Relaxed structures: AlAs0.25Sb0.75/InAs0.6875Sb0.3125 on AlSb(001)

Each layer is strained to the substrate's lattice, and an alloy is one quasirandom cell.

Bulk AlAs0.25Sb0.75, strained in its (001) plane (16 Al, 4 As and 12 Sb atoms), relaxed in r2SCAN+rVV10:
32
Lattice="8.7186 0 0 0 8.7186 0 0 0 11.8199" pbc="T T T"
Al 0.1 0.113 0.74
Al 0.009 4.241 0.655
Al 4.35 4.227 0.683
Al 4.253 0.128 0.764
As 2.158 0.068 2.182
Sb 6.553 0.055 2.177
Sb 2.162 4.319 2.199
Sb 6.556 4.302 2.186
Al 6.544 6.545 3.635
Al 2.169 6.66 3.552
Al 2.08 2.085 3.684
Al 6.652 2.17 3.774
As 0.026 2.159 5.141
Sb 4.345 2.163 5.13
Sb 0.018 6.555 5.147
Sb 4.337 6.559 5.136
Al 0.002 0.121 6.588
Al 0.018 4.234 6.564
Al 4.345 4.339 6.649
Al 4.36 0.022 6.676
Sb 2.159 0.055 8.157
Sb 6.561 0.053 8.159
Sb 2.16 4.3 8.156
Sb 6.56 4.303 8.157
Al 2.163 6.537 9.584
Al 6.555 6.551 9.612
Al 2.179 2.177 9.774
Al 6.538 2.16 9.795
As 0.018 2.157 11.104
As 4.339 2.158 11.109
Sb 0.017 6.555 11.126
Sb 4.341 6.554 11.124

A superlattice of the two layers (24 Al, 24 As, 24 In and 24 Sb atoms), relaxed in r2SCAN:
96
Lattice="8.7186 0 0 0 8.7186 0 0 0 36.586" pbc="T T T"
Al 4.25 0.015 0.738
Al 4.325 4.344 0.689
Al 0.031 4.36 0.662
Al 0.101 8.715 0.713
As 2.157 0.014 2.164
Sb 6.552 0.007 2.15
Sb 6.555 4.346 2.166
Sb 2.161 4.355 2.224
Al 2.081 2.069 3.643
Al 2.169 6.662 3.597
Al 6.65 2.167 3.712
Al 6.543 6.544 3.668
As 0.021 2.153 5.11
Sb 4.349 2.156 5.102
Sb 0.015 6.556 5.178
Sb 4.339 6.559 5.169
Al 8.718 0.132 6.594
Al 0.017 4.219 6.567
Al 4.362 0.034 6.685
Al 4.345 4.323 6.653
Sb 2.158 0.061 8.169
Sb 6.562 0.06 8.171
Sb 2.159 4.293 8.167
Sb 6.56 4.297 8.166
Al 2.162 6.537 9.6
Al 6.557 6.553 9.622
Al 2.178 2.176 9.797
Al 6.539 2.159 9.812
As 0.014 2.155 11.13
As 4.343 2.155 11.132
Sb 4.346 6.557 11.143
Sb 0.013 6.558 11.151
Al 4.36 4.225 12.524
Al 8.717 4.238 12.501
Al 0.097 0.118 12.599
Al 4.258 0.132 12.618
As 2.162 0.08 14.041
Sb 2.165 4.312 14.022
Sb 6.552 0.067 14.055
Sb 6.554 4.293 14.054
Al 2.177 6.645 15.373
Al 6.536 6.543 15.498
Al 2.083 2.109 15.553
Al 6.658 2.175 15.682
As 0.05 2.188 17.017
Sb 4.331 2.184 17.019
Sb 0.038 6.537 16.955
Sb 4.316 6.533 16.963
In 0.081 0.071 18.605
In 0.036 4.297 18.671
In 4.266 8.706 18.698
In 4.332 4.367 18.756
As 2.15 0.004 20.239
As 6.561 4.354 20.224
Sb 6.557 0.002 20.259
As 2.161 4.355 20.272
In 2.176 2.162 21.769
In 2.163 6.556 21.77
In 6.538 2.274 21.86
In 6.553 6.442 21.861
As 0.028 2.177 23.322
As 4.327 2.178 23.319
As 0.03 6.543 23.339
As 4.329 6.542 23.334
In 4.261 4.344 24.824
In 0.091 4.355 24.806
In 0.004 0.006 24.863
In 4.355 0.02 24.879
As 2.167 0.022 26.41
As 6.553 0.037 26.405
As 2.163 4.332 26.406
Sb 6.548 4.342 26.428
In 2.176 6.522 27.874
In 2.106 2.192 27.975
In 6.536 6.652 27.986
In 6.636 2.088 28.087
As 0.046 2.192 29.66
Sb 4.335 2.184 29.666
Sb 0.034 6.533 29.65
Sb 4.32 6.526 29.656
In 0.119 0.089 31.25
In 8.708 4.278 31.327
In 4.383 4.354 31.419
In 4.223 8.714 31.351
As 2.144 0.01 32.933
Sb 6.555 0.004 32.866
As 2.164 4.347 32.875
As 6.565 4.343 32.944
In 2.176 2.198 34.422
In 2.165 6.518 34.412
In 6.537 2.225 34.532
In 6.55 6.485 34.523
As 0.039 2.176 36.006
As 4.315 2.177 36.007
As 0.04 6.539 36.004
As 4.317 6.538 36.008
